Relaxed structures: Al0.0625Ga0.9375N/In0.25Ga0.75N on GaN(0001)

Each layer is strained to the substrate's lattice, and an alloy is one quasirandom cell.

A superlattice of the two layers (Al2Ga40In6N48), relaxed in r2SCAN:
96
Lattice="6.364 0 0 -3.182 5.5114 0 0 0 31.7188" pbc="T T T"
N 1.556 0.918 0.622
N 4.793 0.918 0.617
N 3.174 3.665 0.559
N -0.007 3.625 0.793
Ga 3.175 1.828 1.245
Al -0.008 1.805 1.27
Ga -1.618 4.585 1.29
Ga 1.604 4.586 1.289
N -0.005 1.807 3.164
N 3.178 1.828 3.202
N -1.607 4.582 3.23
N 1.599 4.582 3.23
Ga -0.004 3.649 3.829
Ga 1.583 0.911 3.854
Ga 4.772 0.911 3.854
Ga 3.178 3.657 3.874
N 1.59 0.914 5.801
N 4.77 0.914 5.801
N -0.002 3.663 5.786
N 3.18 3.664 5.817
Ga -0.002 1.832 6.443
Ga -1.587 4.587 6.442
Ga 1.583 4.586 6.442
Ga 3.18 1.827 6.454
N 0.001 1.837 8.388
N 3.183 1.831 8.402
N -1.585 4.594 8.394
N 1.587 4.594 8.394
Ga 1.587 0.919 9.045
Ga 4.779 0.919 9.044
Ga 0.001 3.67 9.045
Ga 3.183 3.676 9.025
N 1.556 0.945 11
N 4.815 0.945 10.999
N 0.004 3.637 11
N 3.185 3.682 10.965
Al 0.003 1.844 11.627
Ga 3.186 1.847 11.608
Ga -1.59 4.596 11.616
Ga 1.598 4.597 11.617
N 0.005 1.849 13.529
N 3.19 1.858 13.547
N -1.592 4.598 13.559
N 1.606 4.599 13.559
Ga 1.61 0.928 14.181
Ga 4.767 0.927 14.188
Ga 0.008 3.696 14.193
Ga 3.188 3.68 14.225
N 1.698 0.887 16.108
N 4.686 0.887 16.121
N 0.009 3.795 16.131
N 3.189 3.678 16.189
Ga -1.583 4.622 16.812
Ga 1.599 4.619 16.825
In 0.015 1.844 16.866
Ga 3.188 1.836 16.853
N -1.657 4.667 18.757
N 1.677 4.658 18.781
N 3.184 1.837 18.854
N 0.021 1.762 18.955
Ga 4.789 0.924 19.526
Ga 3.204 3.703 19.458
Ga 1.594 0.905 19.56
In -0.003 3.72 19.625
N 3.293 3.74 21.401
N 1.514 0.859 21.538
N 4.869 0.966 21.459
N -0.077 3.629 21.738
Ga -0.001 1.808 22.285
In 3.193 1.857 22.284
Ga -1.615 4.597 22.291
In 1.65 4.606 22.352
N -0.012 1.819 24.301
N -1.624 4.587 24.282
N 3.176 1.848 24.415
N 1.599 4.587 24.467
Ga 1.585 0.901 24.979
Ga 4.76 0.923 25.028
Ga -0.03 3.675 24.972
Ga 3.191 3.672 25.064
N 1.674 0.862 26.917
N -0.022 3.774 26.931
N 4.671 0.878 26.951
N 3.18 3.663 27.017
Ga -1.603 4.605 27.645
Ga 1.58 4.602 27.621
In -0.001 1.828 27.691
Ga 3.167 1.82 27.664
N 1.668 4.648 29.58
N -1.689 4.651 29.594
N 3.169 1.825 29.661
N -0.008 1.734 29.784
Ga 3.17 3.679 30.296
Ga 1.589 0.902 30.373
Ga 4.755 0.9 30.363
In -0.008 3.71 30.404

A superlattice of the two layers (AlGa40In7N48), relaxed in r2SCAN:
96
Lattice="6.364 0 0 -3.182 5.5114 0 0 0 31.7188" pbc="T T T"
N -0.02 1.803 0.595
N -1.627 4.578 0.608
N 3.168 1.825 0.755
N 1.584 4.578 0.792
Ga 1.559 0.894 1.307
Ga -0.038 3.643 1.282
Ga 4.771 0.915 1.353
Ga 3.182 3.663 1.367
N -0.026 3.654 3.241
N 1.569 0.901 3.256
N 4.764 0.912 3.287
N 3.176 3.663 3.298
Ga -0.012 1.828 3.913
Ga 3.163 1.82 3.91
Ga -1.598 4.582 3.919
Ga 1.567 4.577 3.896
N -0.006 1.83 5.848
N 1.576 4.583 5.844
N 3.171 1.824 5.854
N -1.593 4.587 5.858
Ga 1.58 0.912 6.499
Ga 4.768 0.909 6.488
Ga -0.006 3.663 6.499
Ga 3.172 3.667 6.478
N 1.552 0.935 8.443
N 4.808 0.934 8.435
N -0.002 3.629 8.443
N 3.179 3.672 8.415
Ga 3.182 1.833 9.048
Al -0.003 1.834 9.053
Ga -1.592 4.588 9.058
Ga 1.588 4.59 9.058
N 0.001 1.838 10.94
N 3.187 1.838 10.983
N -1.588 4.592 10.997
N 1.594 4.593 10.998
Ga 1.593 0.926 11.611
Ga 4.779 0.925 11.621
Ga 0.004 3.667 11.628
Ga 3.185 3.67 11.63
N 1.606 0.931 13.547
N 4.775 0.93 13.562
N 0.009 3.677 13.576
N 3.189 3.67 13.569
Ga 0.013 1.83 14.193
Ga 3.185 1.839 14.229
Ga -1.59 4.61 14.186
Ga 1.607 4.605 14.2
N 0.021 1.75 16.111
N 1.68 4.649 16.132
N -1.656 4.66 16.107
N 3.184 1.839 16.197
Ga 1.577 0.914 16.84
Ga 4.807 0.931 16.803
Ga 3.207 3.701 16.793
In -0.002 3.676 16.903
N 4.895 0.99 18.731
N 3.302 3.747 18.716
N 1.51 0.878 18.814
N -0.068 3.637 19.015
Ga 0.011 1.825 19.584
In 3.203 1.856 19.555
Ga -1.603 4.612 19.567
In 1.654 4.626 19.62
N -1.611 4.601 21.55
N -0.002 1.832 21.581
N 3.19 1.859 21.681
N 1.611 4.602 21.732
Ga 1.599 0.914 22.242
Ga -0.017 3.69 22.234
Ga 4.769 0.933 22.3
Ga 3.203 3.684 22.325
N 1.688 0.874 24.171
N 4.684 0.889 24.22
N -0.008 3.789 24.182
N 3.191 3.673 24.277
In 0.017 1.847 24.936
Ga 3.176 1.829 24.925
Ga -1.587 4.616 24.891
Ga 1.589 4.61 24.884
N 1.67 4.645 26.838
N -1.663 4.658 26.827
N 3.173 1.829 26.917
N 0.015 1.751 27.02
Ga 3.196 3.693 27.521
Ga 1.589 0.896 27.623
Ga 4.778 0.912 27.578
In -0.008 3.71 27.684
N 4.858 0.956 29.506
N 3.286 3.726 29.463
N 1.509 0.847 29.591
N -0.084 3.619 29.79
Ga -0.008 1.796 30.322
In 3.186 1.842 30.343
Ga -1.62 4.587 30.343
In 1.64 4.598 30.399
